Relaxed crystal structures

YFe2SiC (Cmcm), no spin, relaxed in r2SCAN:
{"group": "Cmcm", "cell": {"a": 3.749, "b": 10.36, "c": 6.658}, "sites": [["Y", "4c", 0, 0.4478, 0.25], ["Fe", "8f", 0, 0.1648, 0.0636], ["Si", "4c", 0, 0.7294, 0.25], ["C", "4a", 0, 0, 0]]}

ThMo2SiC (Cmcm), relaxed in r2SCAN:
{"group": "Cmcm", "cell": {"a": 3.761, "b": 11.461, "c": 7.816}, "sites": [["Th", "4c", 0, 0.4636, 0.25], ["Mo", "8f", 0, 0.1719, 0.0575], ["Si", "4c", 0, 0.7432, 0.25], ["C", "4a", 0, 0, 0]]}

VMo2SiC (Cmcm), relaxed in r2SCAN:
{"group": "Cmcm", "cell": {"a": 3.151, "b": 10.299, "c": 7.739}, "sites": [["V", "4c", 0, 0.4471, 0.25], ["Mo", "8f", 0, 0.1316, 0.0525], ["Si", "4c", 0, 0.7611, 0.25], ["C", "4b", 0, 0.5, 0]]}

Mo2ReSiC (Cmcm), relaxed in r2SCAN:
{"group": "Cmcm", "cell": {"a": 2.999, "b": 10.933, "c": 7.894}, "sites": [["Re", "4c", 0, 0.4558, 0.25], ["Mo", "8f", 0, 0.1297, 0.0552], ["Si", "4c", 0, 0.7697, 0.25], ["C", "4b", 0, 0.5, 0]]}

ThRu2SiC (Cmcm), relaxed in PBEsol:
{"group": "Cmcm", "cell": {"a": 3.91, "b": 11.121, "c": 7.116}, "sites": [["Th", "4c", 0, 0.4455, 0.25], ["Ru", "8f", 0, 0.1648, 0.0565], ["Si", "4c", 0, 0.7263, 0.25], ["C", "4a", 0, 0, 0]]}

UFe2SiC (Cmcm), relaxed in PBEsol:
{"group": "Cmcm", "cell": {"a": 3.667, "b": 10.586, "c": 6.434}, "sites": [["U", "4c", 0, 0.4383, 0.25], ["Fe", "8f", 0, 0.1641, 0.0525], ["Si", "4c", 0, 0.7193, 0.25], ["C", "4a", 0, 0, 0]]}

Nb2VSiC (Cmcm), relaxed in r2SCAN:
{"group": "Cmcm", "cell": {"a": 3.23, "b": 10.623, "c": 7.903}, "sites": [["V", "4c", 0, 0.4448, 0.25], ["Nb", "8f", 0, 0.1332, 0.0576], ["Si", "4c", 0, 0.769, 0.25], ["C", "4b", 0, 0.5, 0]]}

Ta2VSiC (Cmcm), relaxed in r2SCAN:
{"group": "Cmcm", "cell": {"a": 3.202, "b": 10.602, "c": 7.892}, "sites": [["V", "4c", 0, 0.4457, 0.25], ["Ta", "8f", 0, 0.1334, 0.057], ["Si", "4c", 0, 0.7689, 0.25], ["C", "4b", 0, 0.5, 0]]}
